Relaxed structures: amorphous W45B40Ta9Mo6

A learned potential made each cell by melting and quenching, and DFT then relaxed it at 0 K.

A cell of the glass, with its volume free (B39Mo6Ta9W44), relaxed in r2SCAN:
98
Lattice="10.6193 0 0 0 10.6193 0 0 0 10.6193" pbc="T T T"
W 6.395 9.416 0.007
B 5.474 7.03 0.117
W 1.948 3.361 0.201
W 1.392 6.007 0.177
W 4.748 3.125 0.267
B 9.854 8.978 0.493
W 8.257 0.434 0.801
W 7.71 7.223 0.786
B 3.353 4.895 0.991
B 2.599 9.348 0.969
B 4.333 9.709 1.01
W 7.397 3.015 1.114
W 10.256 2.288 1.162
W 3.486 7.317 1.229
B 7.907 5.114 1.293
Mo 0.681 10.503 1.431
W 5.594 0.947 1.746
B 0.376 4.464 1.723
W 5.374 5.419 1.788
B 1.75 1.75 1.856
W 0.846 7.93 2.029
B 9.219 4.012 2.142
B 5.714 3.234 2.516
Mo 9.666 6.179 2.477
Mo 8.822 9.178 2.512
B 9.811 0.679 2.737
Ta 3.487 2.843 2.716
B 1.238 3.339 2.72
W 5.676 8.694 2.685
W 3.238 0.062 2.894
B 8.773 2.42 2.921
W 2.188 5.382 2.888
B 7.138 10.569 3.031
B 4.23 6.712 3.242
W 7.409 4.767 3.393
B 7.863 7.274 3.38
W 2.742 8.246 3.847
B 5.528 0.144 3.944
W 1.053 1.538 4.077
W 0.449 9.548 4.14
W 6.821 2.108 4.166
B 9.443 7.887 4.158
W 5.992 6.75 4.534
W 9.041 0.794 4.684
W 9.563 3.784 4.686
Ta 4.875 4.14 4.714
W 0.673 6.667 4.877
Ta 7.309 9.119 4.941
B 2.394 10.306 5.041
W 3.695 1.568 5.317
Ta 1.919 3.871 5.266
W 8.617 6.283 5.457
W 3.49 6.47 5.53
W 4.481 9.471 5.479
B 7.314 4.07 5.617
B 5.992 0.6 5.72
B 8.329 2.591 6.079
W 9.587 8.779 6.323
B 0.071 4.976 6.408
B 5.749 7.775 6.467
W 0.842 0.327 6.594
B 1.669 5.864 6.708
W 2.034 8.291 6.911
W 6.306 2.491 7.025
Ta 5.685 5.421 7.03
B 4.863 0.829 7.115
W 10.408 2.569 7.074
W 8.476 0.513 7.201
B 3.18 4.953 7.157
B 4.349 8.505 7.407
B 8.332 7.152 7.537
Ta 8.603 4.597 7.584
Mo 6.318 9.742 7.652
W 3.547 2.822 7.754
B 3.8 6.905 7.859
W 3.043 0.057 8.006
B 0.24 9.264 8.015
Ta 10.597 6.764 8.12
W 1.326 4.369 8.351
B 1.613 1.945 8.694
B 5.269 3.771 8.723
Mo 6.315 7.326 8.707
B 2.266 6.861 8.843
W 8.813 8.768 9.109
B 8.492 6.48 9.217
B 7.788 0.144 9.276
Mo 8.488 2.342 9.273
Ta 10.515 0.453 9.44
W 5.411 0.97 9.361
B 0.104 2.796 9.435
B 6.482 2.87 9.501
W 3.965 5.462 9.514
W 3.948 8.608 9.588
W 6.794 5.009 9.889
W 1.219 8.667 9.914
Ta 9.631 4.781 10.409
B 9.981 7.223 10.505
W 2.984 0.779 10.603

A cell of the glass, with its volume free (B41Mo6Ta9W46), relaxed in r2SCAN:
102
Lattice="10.7888 0 0 0 10.7888 0 0 0 10.7888" pbc="T T T"
B 2.245 0.412 0.189
B 9.147 6.523 0.163
B 9.999 8.097 0.245
W 3.264 5.487 0.287
B 3.472 7.996 0.595
W 0.103 0.969 0.661
W 7.794 8.223 0.672
B 2.826 3.592 0.895
B 9.864 5.102 0.904
W 9.33 3.014 1.099
Mo 7.683 0.341 1.185
Ta 7.558 5.197 1.236
W 5.027 3.758 1.739
W 5.544 9.402 1.684
W 9.97 9.692 1.825
W 2.516 1.827 1.907
W 0.969 4.455 1.945
Ta 5.148 6.529 1.889
W 5.083 1.182 1.971
W 2.543 9.836 1.953
B 7.225 2.508 2.167
Ta 10.011 6.964 2.344
B 3.835 8.217 2.308
B 0.325 2.23 2.512
B 7.829 9.372 2.549
Mo 2.127 6.987 2.661
B 0.734 8.738 3.067
B 6.36 5.04 3.27
W 9.036 1.563 3.428
W 7.366 7.273 3.357
W 0.751 0.216 3.619
B 4.01 2.662 3.57
B 10.455 3.378 3.633
W 8.761 4.677 3.68
Ta 3.851 4.996 4.009
W 6.576 10.657 3.967
W 6.245 2.794 4.187
W 4.787 8.421 4.245
Ta 1.789 2.866 4.257
B 0.339 7.539 4.274
Mo 3.778 0.456 4.406
Ta 9.152 9.399 4.542
B 9.453 6.808 4.612
W 0.607 5.362 4.747
B 2.468 6.653 4.825
W 2.088 8.915 4.878
B 6.902 8.772 4.975
B 10.145 0.745 5.256
B 7.971 3.594 5.479
W 6.523 5.416 5.467
B 5.535 1.135 5.646
B 0.344 10.062 5.648
B 8.03 7.399 5.659
W 3.942 2.796 5.935
W 7.915 1.305 6.022
W 10.156 2.97 6.004
B 6.109 7.783 6.05
B 3.81 9.61 6.125
W 1.584 1.07 6.208
B 4.45 4.898 6.197
B 1.749 7.028 6.417
W 4.011 7.035 6.42
B 1.725 3.526 6.531
W 9.045 5.442 6.483
Mo 10.523 7.908 6.468
B 6.164 0.06 6.899
W 7.723 9.241 7.018
B 5.984 1.849 7.16
W 9.9 0.002 7.317
W 4.049 0.608 7.528
B 5.537 5.116 7.469
Mo 2.127 9.245 7.577
W 7.436 3.526 7.674
Ta 0.558 5.246 7.74
B 0.791 2.663 7.811
W 7.029 6.716 7.849
B 2.554 2.379 8.024
W 5.243 8.964 7.961
W 3.478 4.475 8.134
B 4.848 6.476 8.436
B 5.505 2.753 8.544
B 0.191 9.319 8.546
W 9.592 2.314 8.778
Mo 9.486 7.492 8.847
W 7.06 0.664 8.898
W 1.373 0.651 8.994
W 2.926 7.34 9.083
B 1.995 5.372 9.348
W 9.009 4.792 9.502
Ta 5.746 4.82 9.765
W 9.307 10.06 9.85
B 7.594 6.503 10.002
Ta 3.916 2.149 10.128
W 1.251 3.413 10.053
W 3.916 10.043 10.084
B 6.381 9.682 10.216
W 5.518 7.547 10.257
B 8.762 1.341 10.452
W 1.192 8.998 10.514
W 0.592 6.312 10.592
W 6.823 2.592 10.701
B 5.695 0.46 10.762

A cell of the glass, with its volume free (B39Mo6Ta9W44), relaxed in r2SCAN:
98
Lattice="10.6344 0 0 0 10.6344 0 0 0 10.6344" pbc="T T T"
B 10.137 7.152 0.008
W 3.872 3.3 0.074
W 10.205 0.2 0.186
B 3.598 0.897 0.364
B 5.335 1.478 0.41
W 3.288 5.997 0.394
W 5.87 6.977 0.365
W 8.369 8.77 0.488
Ta 1.345 8.172 0.741
W 1.351 2.434 0.907
B 5.319 4.767 0.993
W 7.366 0.821 1.165
W 0.653 5.413 1.187
Mo 9.337 3.023 1.331
B 7.689 6.91 1.377
B 3.339 1.927 1.901
W 3.842 8.286 1.933
W 2.13 0.014 1.962
B 10.611 1.133 2.084
W 4.913 0.135 2.327
Ta 7.375 4.925 2.266
W 9.574 7.19 2.312
W 5.36 2.841 2.445
B 8.222 9.764 2.508
B 2.458 6.394 2.571
B 9.699 5.02 2.725
B 7.577 2.705 2.846
B 0.396 3.84 2.765
W 2.653 3.97 2.805
Ta 6.501 8.207 2.78
W 10.402 9.703 2.786
W 4.805 5.61 3.056
B 6.907 10.5 3.319
W 8.851 1.062 3.676
W 1.595 8.197 3.839
B 3.387 9.677 3.766
Mo 0.926 1.893 3.882
W 3.621 1.306 4.266
B 4.369 3.578 4.32
B 1.867 10.453 4.291
W 9.346 3.659 4.374
W 0.554 5.789 4.431
B 10.042 7.936 4.36
Mo 4.097 7.53 4.548
Ta 8.244 6.383 4.595
W 6.679 3.903 4.832
Mo 8.213 9.24 4.808
Mo 6.394 1.343 5.023
B 2.523 3.076 5.038
W 5.425 9.746 5.017
B 6.423 7.717 5.127
W 3.05 5.209 5.309
W 10.617 10.18 5.478
B 10.153 1.761 5.637
B 8.279 2.134 5.615
B 2.018 7.185 5.872
W 5.656 5.943 6.182
Ta 2.946 9.342 6.227
B 4.289 0.757 6.441
W 4.405 3.048 6.512
W 0.827 3.653 6.517
W 10.348 7.616 6.534
B 5.136 8.104 6.502
W 1.956 1.18 6.599
B 3.595 6.966 6.74
B 7.319 10.375 6.666
B 9.319 2.811 6.761
W 8.716 5.049 6.772
B 1.288 5.842 6.781
B 8.977 9.752 7.017
B 6.39 4.145 7.052
W 7.451 7.976 7.23
B 1.014 9.729 7.535
Ta 7.239 2.221 7.69
W 5.436 9.934 7.802
W 10.194 0.935 7.965
Ta 3.308 4.923 8.244
B 8.988 6.645 8.356
Ta 2.052 7.711 8.425
B 5.429 3.644 8.62
Mo 4.767 7.416 8.589
W 6.923 5.571 8.66
W 4.318 1.508 8.812
W 1.646 2.742 8.826
W 9.378 3.635 8.877
W 0.456 5.662 8.944
W 10.094 8.732 8.935
W 7.839 10.357 8.989
B 6.719 8.386 9.353
Ta 2.127 10.335 9.529
B 8.603 1.719 9.929
B 5.108 5.02 9.861
B 10.411 2.138 9.955
B 1.923 4.406 10.233
B 3.494 8.255 10.311
W 6.778 3.27 10.525
W 5.263 9.838 10.464
W 8.668 5.578 10.586

A cell of the glass, with its volume free (B41Mo6Ta9W46), relaxed in r2SCAN:
102
Lattice="10.7724 0 0 0 10.7724 0 0 0 10.7724" pbc="T T T"
B 8.413 9.869 0.075
B 1.026 5.11 0.341
B 9.354 8.286 0.288
B 8.174 0.892 0.542
B 4.409 1.248 0.455
W 3.492 9.925 0.516
W 6.162 10.517 0.633
W 3.76 3.391 0.751
B 1.503 9.034 0.762
B 8.682 6.712 1.008
W 5.159 7.828 1.027
B 5.852 4.425 1.096
B 2.786 1.272 1.161
Ta 7.639 3.067 1.45
W 1.314 3.014 1.519
B 9.436 10.455 1.533
B 5.651 1.802 1.555
W 9.861 4.876 1.679
W 1.019 0.106 1.923
Ta 0.012 7.738 1.955
W 9.767 1.904 2.122
W 7.942 8.647 2.072
Mo 4.218 5.71 2.213
W 7.123 5.79 2.399
W 2.723 8.507 2.733
W 7.347 0.716 2.818
W 1.559 5.686 2.773
W 3.854 1.083 2.935
W 5.386 9.426 3.045
W 5.662 3.288 3.223
B 5.524 7.239 3.247
B 8.627 4.024 3.313
B 1.783 1.847 3.635
W 3.142 3.747 3.81
B 9.336 7.907 3.764
B 0.111 1.233 3.85
W 9.657 10.121 3.855
W 0.153 3.455 4.096
B 7.27 9.738 4.099
W 9.481 5.732 4.432
B 3.719 9.938 4.368
B 7.273 4.701 4.458
Mo 1.616 10.55 4.575
B 2.843 6.918 4.674
W 7.33 7.536 4.687
W 0.651 7.746 4.654
W 5.097 5.647 4.821
Ta 8.161 2.418 4.919
Mo 5.601 0.515 5.085
B 2.641 8.632 5.069
W 4.739 8.176 5.463
B 9.334 8.392 5.495
W 1.539 5.232 5.723
W 2.705 2.118 5.824
W 10.529 1.304 6.039
Ta 5.61 3.276 6.024
Mo 8.02 10.4 6.041
B 3.55 4.266 6.087
W 7.587 5.333 6.602
Mo 10.061 3.914 6.723
B 5.921 6.781 6.738
W 0.215 9.46 6.718
Ta 3.488 10.136 6.709
B 6.977 1.522 6.752
B 1.579 0.504 6.964
B 4.451 1.446 7.051
B 8.663 1.548 7.144
Ta 10.101 6.717 7.077
W 2.256 7.56 7.09
B 5.858 9.936 7.216
W 7.425 8.233 7.366
W 4.077 5.826 7.625
B 9.533 0.242 7.847
B 2.895 1.185 7.931
B 5.795 2.015 8.017
W 1.131 2.692 7.964
W 7.713 3.214 8.117
B 0.392 0.459 8.272
B 6.384 6.458 8.446
W 3.773 3.241 8.467
B 9.169 4.981 8.487
W 1.326 5.31 8.6
B 8.328 6.566 8.574
B 0.751 7.633 8.791
Ta 4.865 8.404 8.773
Ta 7.442 0.308 8.914
W 9.557 8.986 8.937
W 4.585 0.394 9.061
W 1.852 9.628 9.107
B 3.137 5.014 9.731
W 1.963 1.409 10.018
W 10.109 6.38 10.05
B 8.375 2.228 10.139
Mo 10.287 3.487 10.111
B 1.928 3.669 10.076
W 5.952 2.651 10.153
W 5.125 5.696 10.209
W 7.319 7.8 10.214
W 10.15 0.654 10.263
W 7.682 4.946 10.292
B 0.338 8.378 10.447
Ta 2.484 7.133 10.603

A cell of the glass, with its volume free (B39Mo6Ta9W44), relaxed in r2SCAN:
98
Lattice="10.6236 0 0 0 10.6236 0 0 0 10.6236" pbc="T T T"
W 4.196 2.908 0.051
B 5.276 4.928 0.176
B 9.248 6.929 0.178
W 5.363 8.853 0.23
B 7.858 10.325 0.44
B 4.801 6.655 0.598
B 1.392 8.615 0.577
W 1.177 3.255 0.656
W 9.113 4.547 0.769
W 7.042 6.245 0.831
B 2.961 9.62 0.82
W 9.815 9.152 0.912
Ta 0.794 6.434 1.143
W 5.85 0.679 1.284
W 6.554 3.463 1.484
W 2.784 1.178 1.59
B 9.872 2.651 1.742
Mo 3.176 7.665 1.902
B 2.403 4.748 2.016
B 5.481 7.557 2.018
B 0.966 10.354 1.965
B 0.974 8.482 2.314
W 7.271 8.935 2.282
W 8.441 0.817 2.384
B 4.927 9.463 2.491
B 4.878 2.297 2.576
W 9.159 6.96 2.598
B 2.225 3.094 2.741
Ta 4.772 5.442 2.67
B 4.386 0.526 2.889
B 7.332 5.164 2.926
W 0.297 4.424 2.999
B 6.68 1.947 3.085
B 6.813 6.877 3.107
W 0.489 1.608 3.2
W 8.544 3.211 3.441
W 2.665 9.782 3.448
W 10.205 9.576 3.712
Mo 1.073 7.154 4.113
B 8.118 9.995 4.066
W 6.105 0.078 4.237
W 5.027 7.942 4.216
B 3.274 6.686 4.259
W 3.547 1.906 4.413
W 5.782 3.575 4.361
Mo 2.643 4.557 4.375
B 6.419 5.914 4.566
W 8.933 5.414 4.739
B 9.736 7.559 4.796
Mo 8.832 1.092 5.188
B 0.712 5.224 5.166
Ta 7.616 7.96 5.223
B 1.598 9.395 5.355
W 1.176 0.919 5.58
B 7.985 3.307 5.639
W 10.416 3.312 5.714
B 5.769 9.191 5.846
B 2.127 2.886 5.93
W 3.826 10.254 5.903
B 3.924 3.564 6.026
W 4.643 5.79 6.003
Ta 2.489 7.635 6.422
W 10.257 9.103 6.403
Ta 5.994 2.15 6.638
W 7.13 5.137 6.755
Mo 10.283 6.328 6.817
B 10.1 0.735 6.975
W 7.371 10.049 7.043
W 2.051 4.695 7.239
W 3.247 1.962 7.618
W 8.519 2.233 7.641
B 7.079 7.477 7.631
B 9.862 4.21 7.715
B 8.731 8.124 7.677
B 4.966 0.435 7.803
W 1.781 10.122 7.778
W 4.908 8.761 7.899
B 3.599 6.471 8.067
Ta 4.575 4.219 8.297
Ta 0.522 2.249 8.421
B 1.815 6.552 8.437
B 5.173 1.973 8.835
W 9.488 10.365 8.813
W 8.431 5.88 8.912
W 5.636 6.519 9.083
Ta 0.082 7.939 9.132
B 2.348 3.527 9.237
W 6.719 0.485 9.256
B 9.273 3.672 9.288
W 0.385 5.112 9.422
Mo 6.928 3.509 9.496
W 2.849 8.205 9.591
W 7.725 8.426 9.662
W 3.919 0.236 9.776
B 2.344 1.851 9.888
W 1.078 0.072 10.323
Ta 3.039 5.471 10.337
W 8.948 1.769 10.532

A cell of the glass, with its volume free (B41Mo6Ta9W46), relaxed in r2SCAN:
102
Lattice="10.7477 0 0 0 10.7477 0 0 0 10.7477" pbc="T T T"
W 0.384 10.527 0.145
B 5.264 7.543 0.19
W 7.152 6.3 0.301
W 5.582 3.686 0.487
W 10.723 3.769 0.549
W 8.568 8.715 0.583
Mo 2.873 1.035 0.75
B 2.441 9.571 0.775
W 5.572 1.019 1.075
Ta 8.283 2.192 1.149
B 8.875 4.829 1.053
B 2.01 3.155 1.339
W 1.638 5.872 1.269
B 5.164 6.464 1.487
Mo 0.356 8.249 1.524
B 7.41 4.371 1.661
B 9.195 6.914 1.802
W 3.429 7.779 1.805
B 4.003 10.062 1.847
B 7.655 10.635 1.799
B 10.287 5.472 1.902
Ta 6.063 8.841 1.955
B 4.391 2.545 2.181
W 3.778 4.677 2.151
B 6.075 5.256 2.201
W 0.452 1.663 2.288
B 10.55 10.278 2.52
B 2.741 2.42 2.777
B 6.647 0.982 2.952
W 2.019 9.995 3.082
W 8.926 8.856 3.169
W 6.359 3.17 3.325
W 9.18 3.981 3.254
Ta 1.175 4.098 3.277
B 1.647 7.692 3.314
W 8.815 1.064 3.509
Mo 7.614 6.446 3.484
B 7.243 10.229 3.529
W 4.319 0.799 3.616
W 10.508 6.563 3.765
W 4.988 6.433 3.917
B 3.214 7.876 4.028
B 10.481 2.394 4.477
W 3.648 3.705 4.649
B 7.457 4.627 4.679
W 1.893 1.71 4.822
W 2.273 5.98 4.911
W 6.477 8.723 4.885
W 10.649 10.547 4.901
B 8.348 10.112 4.967
W 6.593 0.833 5.248
B 8.98 5.462 5.181
B 3.006 10.362 5.217
W 1.483 8.537 5.499
Mo 8.506 2.887 5.598
B 4.765 10.127 5.613
W 0.302 4.286 5.826
W 9.153 8.084 5.803
W 5.868 3.619 5.933
B 0.183 6.623 5.948
B 4.446 5.43 6.041
Ta 4.276 7.778 6.244
W 6.998 6.111 6.333
B 1.73 0.134 6.448
Ta 4.103 1.366 6.573
W 10.684 1.742 6.854
B 6.842 8.244 6.962
W 3.035 3.885 7.244
W 8.406 10.371 7.166
W 9.453 5.674 7.539
B 7.573 4.238 7.577
W 1.622 6.418 7.634
B 3.967 5.924 7.742
W 5.823 10.024 7.676
B 9.125 3.305 7.771
Mo 3.128 9.652 7.757
Ta 7.077 1.947 7.858
Ta 0.286 9.679 7.956
B 3.457 7.445 8.462
B 10.553 7.456 8.522
W 1.891 1.322 8.584
W 0.457 3.809 8.651
W 5.471 4.326 8.659
B 7.396 5.787 8.683
Mo 5.685 7.209 8.682
W 8.343 8.033 8.654
W 4.638 1.543 9.264
W 9.594 1.509 9.326
B 9.316 10.036 9.537
W 8.25 4.008 9.751
B 2.266 10.189 9.797
B 1.443 5.418 9.881
Ta 1.729 7.917 9.939
B 10.273 8.552 9.919
B 6.707 2.17 10.096
W 2.793 3.575 10.135
W 7.223 10.671 10.067
W 3.835 6.011 10.262
B 6.59 8.476 10.332
Ta 4.445 9.518 10.251
W 10.019 6.261 10.362
B 0.949 1.99 10.516
